Relaxed structures: Fm-3m Pd(111) on Fd-3m C(111)

7 cells of Pd(111) on 9 of C(111), with [12-3] along [10-1]; the film is strained by +3.5% and +3.5% in the plane and −3.1% along its normal. The learned potential PET-MAD placed the film on the substrate, for up to three pairs of terminations. DFT then relaxed up to 6 Å on each side of the interface, with the rest of the substrate held and the rest of the film rigid, and the same atoms of each slab alone.

The interface (C126H9Pd42), relaxed in r2SCAN+rVV10:
177
Lattice="7.5494 0 0 -3.7747 6.5379 0 0 0 40.32" pbc="T T F"
H 1.26 0.726 6.792
H 3.776 0.726 6.792
H 6.293 0.726 6.792
H 0.002 2.905 6.792
H 2.518 2.905 6.792
H 5.035 2.905 6.792
H -1.257 5.085 6.792
H 1.26 5.085 6.792
H 3.776 5.085 6.792
C 1.259 0.726 7.892
C 3.775 0.726 7.892
C 6.292 0.726 7.892
C 0 2.905 7.892
C 2.517 2.905 7.892
C 5.033 2.905 7.892
C -1.258 5.085 7.892
C 1.259 5.085 7.892
C 3.775 5.085 7.892
C 0.001 1.452 8.376
C 2.517 1.452 8.376
C 5.034 1.452 8.376
C -1.258 3.631 8.376
C 1.259 3.631 8.376
C 3.775 3.631 8.376
C -2.516 5.811 8.376
C 0.001 5.811 8.376
C 2.517 5.811 8.376
C 0 1.452 9.918
C 2.517 1.452 9.918
C 5.033 1.452 9.918
C -1.258 3.632 9.918
C 1.258 3.632 9.918
C 3.775 3.632 9.918
C -2.516 5.811 9.918
C 0 5.811 9.918
C 2.517 5.811 9.918
C 0 0 10.431
C 2.517 0 10.431
C 5.033 0 10.431
C -1.258 2.179 10.431
C 1.259 2.179 10.431
C 3.775 2.179 10.431
C -2.516 4.358 10.431
C 0 4.358 10.431
C 2.517 4.358 10.431
C 0 0 11.968
C 2.517 0 11.968
C 5.033 0 11.968
C -1.258 2.179 11.968
C 1.258 2.179 11.968
C 3.775 2.179 11.968
C -2.517 4.359 11.968
C 0 4.359 11.968
C 2.516 4.359 11.968
C 1.258 0.726 12.482
C 3.775 0.726 12.482
C 6.291 0.726 12.482
C 0 2.906 12.482
C 2.516 2.906 12.482
C 5.033 2.906 12.482
C -1.258 5.085 12.482
C 1.258 5.085 12.482
C 3.775 5.085 12.482
C 1.258 0.726 14.023
C 3.775 0.726 14.023
C 6.291 0.726 14.023
C 0 2.906 14.023
C 2.516 2.906 14.023
C 5.033 2.906 14.023
C -1.258 5.085 14.023
C 1.258 5.085 14.023
C 3.775 5.085 14.023
C 0 1.453 14.537
C 2.517 1.453 14.537
C 5.033 1.453 14.537
C -1.258 3.632 14.537
C 1.258 3.632 14.537
C 3.775 3.632 14.537
C -2.517 5.811 14.537
C 0 5.811 14.537
C 2.517 5.811 14.537
C 0 1.453 16.078
C 2.517 1.453 16.078
C 5.033 1.453 16.078
C -1.258 3.632 16.078
C 1.258 3.632 16.078
C 3.775 3.632 16.078
C -2.517 5.811 16.078
C 0 5.811 16.078
C 2.517 5.811 16.078
C 0 0 16.591
C 2.517 0 16.591
C 5.033 0 16.591
C -1.258 2.179 16.591
C 1.258 2.179 16.591
C 3.775 2.179 16.591
C -2.517 4.359 16.591
C 0 4.359 16.591
C 2.516 4.359 16.591
C 5.03 0.004 18.142
C 7.544 0.005 18.132
C -1.259 2.184 18.137
C 1.263 2.177 18.138
C 3.773 2.177 18.138
C -2.516 4.361 18.133
C 0.002 4.356 18.139
C 2.515 4.362 18.137
C -1.263 6.534 18.137
C 1.252 0.719 18.632
C 3.765 0.722 18.644
C 6.287 0.739 18.647
C 0.011 2.903 18.641
C 2.524 2.907 18.648
C 5.03 2.909 18.636
C -1.258 5.078 18.646
C 1.257 5.089 18.645
C 3.768 5.092 18.631
C 1.251 0.715 20.203
C 3.755 0.716 20.228
C 6.281 0.744 20.248
C 0.023 2.904 20.217
C 5.037 2.906 20.206
C -1.256 5.067 20.239
C 1.258 5.091 20.224
C 3.767 5.098 20.193
C 2.529 2.908 20.252
C 2.49 1.443 20.692
C 0.012 1.457 20.698
C 4.994 1.464 20.694
C -1.238 3.598 20.685
C 1.282 3.642 20.69
C 3.802 3.664 20.688
C -2.521 5.788 20.686
C -0.007 5.8 20.695
C 2.51 5.833 20.681
Pd 1.436 0.96 22.562
Pd -0.85 2.902 22.637
Pd 4.489 4.571 22.58
Pd 4.285 1.725 22.652
Pd 1.745 3.667 22.698
Pd -0.195 5.635 22.724
Pd 2.487 6.304 22.688
Pd 3.537 3.368 24.811
Pd -3.403 6.174 24.831
Pd 2.99 0.638 24.861
Pd 5.743 1.463 24.87
Pd 0.796 2.41 24.873
Pd -1.332 4.328 24.858
Pd 1.379 5.226 24.941
Pd 2.46 2.151 27.045
Pd 5.152 3.056 27.035
Pd 3.025 4.927 27.042
Pd -1.839 5.868 27.044
Pd 4.608 0.268 27.057
Pd -0.233 1.173 27.052
Pd 0.287 3.983 27.059
Pd 1.383 0.882 29.205
Pd 4.079 1.816 29.205
Pd -0.774 2.75 29.205
Pd 1.922 3.684 29.205
Pd 4.618 4.618 29.205
Pd -0.235 5.552 29.205
Pd 2.461 6.486 29.205
Pd 3.001 0.569 31.354
Pd 5.697 1.503 31.354
Pd 0.844 2.437 31.354
Pd 3.54 3.371 31.354
Pd -1.313 4.305 31.354
Pd 1.383 5.239 31.354
Pd -3.47 6.173 31.354
Pd 4.62 0.26 33.53
Pd -0.233 1.194 33.53
Pd 2.463 2.128 33.53
Pd 5.159 3.062 33.53
Pd 0.306 3.996 33.53
Pd 3.002 4.93 33.53
Pd -1.851 5.864 33.53

The strained slab of Fm-3m Pd(111) alone (Pd42), relaxed in r2SCAN+rVV10:
42
Lattice="7.5494 0 0 -3.7747 6.5379 0 0 0 24" pbc="T T F"
Pd 1.404 0.875 6.601
Pd 4.102 1.81 6.6
Pd -0.749 2.741 6.601
Pd 1.944 3.675 6.6
Pd 4.641 4.613 6.6
Pd -0.211 5.549 6.602
Pd 2.484 6.477 6.602
Pd 3.021 0.563 8.777
Pd 5.716 1.496 8.777
Pd 0.864 2.431 8.777
Pd 3.561 3.366 8.775
Pd -1.292 4.3 8.776
Pd 1.404 5.231 8.777
Pd -3.45 6.167 8.778
Pd 4.639 0.25 10.923
Pd -0.214 1.184 10.924
Pd 2.483 2.12 10.923
Pd 5.178 3.053 10.923
Pd 0.324 3.986 10.924
Pd 3.022 4.919 10.925
Pd -1.831 5.855 10.925
Pd 1.407 0.871 13.076
Pd 4.103 1.805 13.076
Pd -0.75 2.739 13.076
Pd 1.946 3.673 13.076
Pd 4.642 4.607 13.076
Pd -0.211 5.541 13.076
Pd 2.485 6.475 13.076
Pd 3.025 0.558 15.225
Pd 5.721 1.492 15.225
Pd 0.868 2.426 15.225
Pd 3.564 3.36 15.225
Pd -1.289 4.294 15.225
Pd 1.407 5.228 15.225
Pd -3.446 6.162 15.225
Pd 4.644 0.249 17.4
Pd -0.209 1.183 17.4
Pd 2.487 2.117 17.4
Pd 5.183 3.051 17.4
Pd 0.33 3.985 17.4
Pd 3.026 4.919 17.4
Pd -1.827 5.853 17.4
